Relaxed structures: Cmcm ZrSi2(010) on Fm-3m Rb2TeCl6(100)

4 cells of ZrSi2(010) on 1 of Rb2TeCl6(100), with [100] along [011]; the film is strained by −2.1% and −2.6% in the plane and +2.1% along its normal. The learned potential PET-MAD placed the film on the substrate, for up to three pairs of terminations. DFT then relaxed up to 6 Å on each side of the interface, with the rest of the substrate held and the rest of the film rigid, and the same atoms of each slab alone.

The interface (24 Cl, 8 Rb, 32 Si, 4 Te and 16 Zr atoms), relaxed in r2SCAN+rVV10:
84
Lattice="7.1728 0 0 0 7.1728 0 0 0 50.4" pbc="T T F"
Cl 3.582 3.591 7.214
Rb 3.583 0.004 7.814
Te 3.588 3.587 9.811
Cl 1.797 1.772 9.911
Cl 5.373 1.769 9.911
Cl 1.802 5.398 9.915
Cl 5.374 5.399 9.912
Cl 3.589 3.584 12.348
Rb 0.004 3.582 12.394
Cl 0 7.171 12.433
Rb 3.587 7.17 12.481
Te 0 0 14.984
Cl 1.796 1.796 14.984
Cl 5.376 1.796 14.984
Cl 1.796 5.376 14.984
Cl 5.376 5.376 14.984
Cl 0 0 17.525
Rb 3.586 0 17.52
Rb 0 3.586 17.52
Cl 3.586 3.586 17.516
Cl 1.79 1.79 20.056
Cl 5.383 1.79 20.056
Te 3.586 3.586 20.056
Cl 1.79 5.383 20.056
Cl 5.383 5.383 20.056
Rb 0.023 3.57 22.531
Cl 3.636 3.584 22.607
Cl 0.014 7.143 22.617
Rb 3.659 7.161 22.6
Cl 1.908 1.742 25.03
Cl 1.91 5.388 25.058
Cl 5.492 1.766 25.164
Cl 5.498 5.356 25.188
Te 0.104 7.15 25.268
Rb 0.261 3.542 27.046
Cl 1.039 0.054 29.116
Si 6.316 3.633 30.277
Zr 0.857 1.78 31.14
Zr 0.858 5.485 31.136
Zr 4.561 1.933 31.341
Zr 4.56 5.33 31.34
Si 2.774 0.045 31.983
Si 2.62 3.632 31.982
Si 6.269 0.045 32.144
Si 6.314 2.045 33.326
Si 6.315 5.216 33.323
Si 2.705 1.823 33.529
Si 2.704 5.44 33.528
Zr 0.864 0.044 34.373
Zr 4.551 0.044 34.367
Zr 0.956 3.631 34.438
Zr 4.468 3.631 34.416
Si 2.712 0.044 36.568
Si 6.298 0.044 36.568
Si 0.917 1.839 36.565
Si 4.504 1.839 36.565
Si 2.712 3.63 36.568
Si 6.298 3.63 36.568
Si 0.917 5.425 36.565
Si 4.504 5.425 36.565
Zr 2.71 1.837 38.73
Zr 6.296 1.837 38.73
Zr 2.71 5.423 38.73
Zr 6.296 5.423 38.73
Si 0.917 0.044 39.576
Si 4.503 0.044 39.576
Si 0.917 3.63 39.576
Si 4.503 3.63 39.576
Si 0.916 1.84 41.131
Si 4.503 1.84 41.131
Si 0.916 5.426 41.131
Si 4.503 5.426 41.131
Zr 2.711 0.046 41.917
Zr 6.297 0.046 41.917
Zr 2.711 3.632 41.917
Zr 6.297 3.632 41.917
Si 0.916 0.044 44.123
Si 4.502 0.044 44.123
Si 2.714 1.842 44.122
Si 6.3 1.842 44.122
Si 0.916 3.63 44.123
Si 4.502 3.63 44.123
Si 2.714 5.428 44.122
Si 6.3 5.428 44.122

The strained slab of Cmcm ZrSi2(010) alone (32 Si and 16 Zr atoms), relaxed in r2SCAN+rVV10:
48
Lattice="7.1728 0 0 0 7.1728 0 0 0 25.92" pbc="T T F"
Zr 0.75 1.896 6.552
Zr 4.333 1.896 6.552
Zr 0.75 5.483 6.552
Zr 4.333 5.482 6.552
Si 2.542 0.103 7.036
Si 6.128 0.103 7.019
Si 2.541 3.689 7.029
Si 6.128 3.689 7.011
Si 2.542 1.897 8.662
Si 6.128 1.897 8.653
Si 2.542 5.481 8.662
Si 6.128 5.481 8.653
Zr 0.748 0.103 9.59
Zr 4.336 0.102 9.59
Zr 0.747 3.689 9.591
Zr 4.336 3.689 9.591
Si 2.542 0.102 11.757
Si 6.129 0.102 11.757
Si 0.748 1.897 11.754
Si 4.334 1.897 11.754
Si 2.542 3.688 11.757
Si 6.129 3.688 11.757
Si 0.748 5.483 11.754
Si 4.334 5.483 11.754
Zr 2.541 1.895 13.919
Zr 6.127 1.895 13.919
Zr 2.541 5.481 13.919
Zr 6.127 5.481 13.919
Si 0.747 0.102 14.766
Si 4.334 0.102 14.766
Si 0.747 3.688 14.766
Si 4.334 3.688 14.766
Si 0.747 1.898 16.321
Si 4.333 1.898 16.321
Si 0.747 5.484 16.321
Si 4.333 5.484 16.321
Zr 2.541 0.104 17.106
Zr 6.127 0.104 17.106
Zr 2.541 3.69 17.106
Zr 6.127 3.69 17.106
Si 0.746 0.102 19.313
Si 4.333 0.102 19.313
Si 2.544 1.9 19.311
Si 6.13 1.9 19.311
Si 0.746 3.688 19.313
Si 4.333 3.688 19.313
Si 2.544 5.486 19.311
Si 6.13 5.486 19.311

The interface (24 Cl, 8 Rb, 32 Si, 4 Te and 16 Zr atoms), relaxed in r2SCAN+rVV10:
84
Lattice="7.1728 0 0 0 7.1728 0 0 0 50.4" pbc="T T F"
Cl 3.582 3.591 6.907
Rb 3.583 0.004 7.506
Te 3.588 3.587 9.504
Cl 1.797 1.772 9.604
Cl 5.373 1.769 9.604
Cl 1.802 5.398 9.608
Cl 5.374 5.399 9.604
Cl 3.589 3.584 12.041
Rb 0.004 3.582 12.087
Cl 0 7.171 12.126
Rb 3.587 7.17 12.174
Te 0 0 14.677
Cl 1.796 1.796 14.677
Cl 5.376 1.796 14.677
Cl 1.796 5.376 14.677
Cl 5.376 5.376 14.677
Cl 0 0 17.218
Rb 3.586 0 17.213
Rb 0 3.586 17.213
Cl 3.586 3.586 17.209
Cl 1.79 1.79 19.749
Cl 5.383 1.79 19.749
Te 3.586 3.586 19.749
Cl 1.79 5.383 19.749
Cl 5.383 5.383 19.749
Rb 0.007 3.592 22.204
Rb 3.587 0.005 22.281
Cl 3.567 3.588 22.274
Cl 0.033 7.172 22.262
Cl 5.396 1.812 24.679
Cl 5.382 5.383 24.69
Te 7.164 0.005 24.813
Cl 1.771 1.803 24.762
Cl 1.758 5.365 24.766
Rb 7.107 3.59 26.928
Cl 6.85 0.055 27.892
Si 6.843 0.077 30.121
Si 3.251 0.079 30.529
Si 3.253 3.664 30.502
Si 6.839 3.665 30.546
Zr 1.451 1.862 31.074
Zr 5.056 1.861 31.069
Zr 1.451 5.467 31.074
Zr 5.055 5.468 31.07
Si 1.459 0.079 33.216
Si 5.047 0.079 33.214
Si 3.253 1.876 33.21
Si 6.839 1.872 33.206
Si 1.463 3.665 33.22
Si 5.043 3.665 33.22
Si 3.253 5.454 33.21
Si 6.839 5.457 33.206
Zr 3.252 0.079 35.394
Zr 6.839 0.079 35.394
Zr 3.252 3.665 35.394
Zr 6.839 3.665 35.394
Si 1.459 1.872 36.241
Si 5.046 1.872 36.241
Si 1.459 5.458 36.241
Si 5.046 5.458 36.241
Si 1.461 0.081 37.782
Si 5.047 0.081 37.782
Si 1.461 3.668 37.782
Si 5.047 3.668 37.782
Zr 3.254 1.875 38.63
Zr 6.84 1.875 38.63
Zr 3.254 5.461 38.63
Zr 6.84 5.461 38.63
Si 3.256 0.08 40.788
Si 6.842 0.08 40.788
Si 1.462 1.873 40.791
Si 5.048 1.873 40.791
Si 3.256 3.667 40.788
Si 6.842 3.667 40.788
Si 1.462 5.459 40.791
Si 5.048 5.459 40.791
Zr 1.461 0.077 42.922
Zr 5.048 0.077 42.922
Zr 1.461 3.664 42.922
Zr 5.048 3.664 42.922
Si 3.254 1.87 43.593
Si 6.84 1.87 43.593
Si 3.254 5.456 43.593
Si 6.84 5.456 43.593

The strained slab of Cmcm ZrSi2(010) alone (32 Si and 16 Zr atoms), relaxed in r2SCAN+rVV10:
48
Lattice="7.1728 0 0 0 7.1728 0 0 0 26.88" pbc="T T F"
Si 3.232 0.081 6.945
Si 6.819 0.081 6.941
Si 3.232 3.667 6.942
Si 6.819 3.667 6.945
Zr 1.439 1.874 7.507
Zr 5.025 1.874 7.507
Zr 1.439 5.46 7.507
Zr 5.025 5.46 7.507
Si 3.232 1.874 9.649
Si 6.819 1.874 9.649
Si 3.232 5.461 9.649
Si 6.819 5.46 9.649
Si 1.439 0.081 9.658
Si 5.026 0.081 9.658
Si 1.439 3.667 9.658
Si 5.026 3.667 9.657
Zr 3.233 0.081 11.828
Zr 6.819 0.081 11.828
Zr 3.233 3.668 11.828
Zr 6.819 3.668 11.828
Si 1.44 1.875 12.674
Si 5.026 1.875 12.674
Si 1.44 5.461 12.674
Si 5.026 5.461 12.674
Si 1.441 0.084 14.215
Si 5.028 0.084 14.215
Si 1.441 3.67 14.215
Si 5.028 3.67 14.215
Zr 3.234 1.878 15.063
Zr 6.82 1.878 15.063
Zr 3.234 5.464 15.063
Zr 6.82 5.464 15.063
Si 3.236 0.083 17.222
Si 6.822 0.083 17.222
Si 1.442 1.875 17.225
Si 5.029 1.875 17.225
Si 3.236 3.67 17.222
Si 6.822 3.67 17.222
Si 1.442 5.462 17.225
Si 5.029 5.462 17.225
Zr 1.442 0.08 19.356
Zr 5.028 0.08 19.356
Zr 1.442 3.666 19.356
Zr 5.028 3.666 19.356
Si 3.234 1.873 20.027
Si 6.821 1.873 20.027
Si 3.234 5.459 20.027
Si 6.821 5.459 20.027

The interface (24 Cl, 8 Rb, 32 Si, 4 Te and 16 Zr atoms), relaxed in r2SCAN+rVV10:
84
Lattice="7.1728 0 0 0 7.1728 0 0 0 50.4" pbc="T T F"
Cl 3.582 3.591 7.214
Rb 3.583 0.004 7.813
Te 3.588 3.587 9.81
Cl 1.797 1.772 9.91
Cl 5.373 1.769 9.911
Cl 1.802 5.398 9.915
Cl 5.374 5.399 9.911
Cl 3.589 3.584 12.347
Rb 0.004 3.582 12.394
Cl 0 7.171 12.432
Rb 3.587 7.17 12.48
Te 0 0 14.984
Cl 1.796 1.796 14.984
Cl 5.376 1.796 14.984
Cl 1.796 5.376 14.984
Cl 5.376 5.376 14.984
Cl 0 0 17.524
Rb 3.586 0 17.52
Rb 0 3.586 17.52
Cl 3.586 3.586 17.515
Cl 1.79 1.79 20.056
Cl 5.383 1.79 20.056
Te 3.586 3.586 20.056
Cl 1.79 5.383 20.056
Cl 5.383 5.383 20.056
Rb 0.036 3.587 22.577
Cl 3.648 3.586 22.594
Cl 0.04 0 22.679
Rb 3.687 0 22.651
Cl 1.919 1.796 25.018
Cl 1.918 5.376 25.017
Te 0.127 0 25.181
Cl 5.523 1.816 25.154
Cl 5.523 5.357 25.153
Rb 0.298 3.587 27.226
Cl 0.268 7.172 27.824
Si 4.623 1.709 30.638
Si 2.757 3.581 30.6
Si 4.623 5.453 30.638
Si 1.052 1.885 30.695
Si 6.497 3.581 30.697
Si 1.052 5.278 30.696
Si 2.923 7.167 30.666
Si 6.304 7.167 30.659
Zr 4.623 3.581 32.831
Zr 1.03 7.167 32.811
Zr 1.033 3.581 32.976
Zr 4.612 7.167 32.985
Si 2.823 1.787 33.713
Si 6.413 1.787 33.71
Si 2.823 5.375 33.713
Si 6.413 5.375 33.71
Si 2.826 3.581 35.252
Si 6.413 3.581 35.252
Si 2.826 7.167 35.252
Si 6.413 7.167 35.252
Zr 1.033 1.788 36.1
Zr 4.619 1.788 36.1
Zr 1.033 5.375 36.1
Zr 4.619 5.375 36.1
Si 2.827 1.785 38.265
Si 6.413 1.785 38.265
Si 1.032 3.58 38.262
Si 4.619 3.58 38.262
Si 2.827 5.372 38.265
Si 6.413 5.372 38.265
Si 1.032 7.167 38.262
Si 4.619 7.167 38.262
Zr 2.825 3.58 40.397
Zr 6.411 3.58 40.397
Zr 2.825 7.167 40.397
Zr 6.411 7.167 40.397
Si 1.031 1.787 41.345
Si 4.618 1.787 41.345
Si 1.031 5.374 41.345
Si 4.618 5.374 41.345
Si 1.029 3.584 43.044
Si 4.615 3.584 43.044
Si 1.029 7.17 43.044
Si 4.615 7.17 43.044
Zr 2.82 1.79 43.409
Zr 6.407 1.79 43.409
Zr 2.82 5.377 43.409
Zr 6.407 5.377 43.409

The strained slab of Cmcm ZrSi2(010) alone (32 Si and 16 Zr atoms), relaxed in r2SCAN+rVV10:
48
Lattice="7.1728 0 0 0 7.1728 0 0 0 25.92" pbc="T T F"
Si 1.558 1.782 6.539
Si 5.144 1.777 6.539
Si 1.558 5.363 6.539
Si 5.144 5.368 6.539
Si 3.348 3.573 6.585
Si 6.94 3.573 6.585
Si 3.353 7.159 6.586
Si 6.934 7.159 6.585
Zr 1.557 3.572 8.856
Zr 5.143 3.572 8.851
Zr 1.557 7.158 8.851
Zr 5.143 7.158 8.856
Si 3.35 1.779 9.604
Si 6.937 1.779 9.604
Si 3.35 5.365 9.604
Si 6.937 5.365 9.604
Si 3.35 3.571 11.156
Si 6.937 3.571 11.156
Si 3.35 7.158 11.156
Si 6.937 7.158 11.156
Zr 1.557 1.779 12.004
Zr 5.143 1.779 12.004
Zr 1.557 5.365 12.004
Zr 5.143 5.365 12.004
Si 3.351 1.776 14.169
Si 6.937 1.776 14.169
Si 1.556 3.57 14.166
Si 5.143 3.57 14.166
Si 3.351 5.362 14.169
Si 6.937 5.362 14.169
Si 1.556 7.157 14.166
Si 5.143 7.157 14.166
Zr 3.349 3.571 16.301
Zr 6.935 3.571 16.301
Zr 3.349 7.157 16.301
Zr 6.935 7.157 16.301
Si 1.556 1.778 17.249
Si 5.142 1.778 17.249
Si 1.556 5.364 17.249
Si 5.142 5.364 17.249
Si 1.553 3.574 18.948
Si 5.14 3.574 18.948
Si 1.553 7.161 18.948
Si 5.14 7.161 18.948
Zr 3.345 1.78 19.312
Zr 6.931 1.78 19.312
Zr 3.345 5.367 19.312
Zr 6.931 5.367 19.312
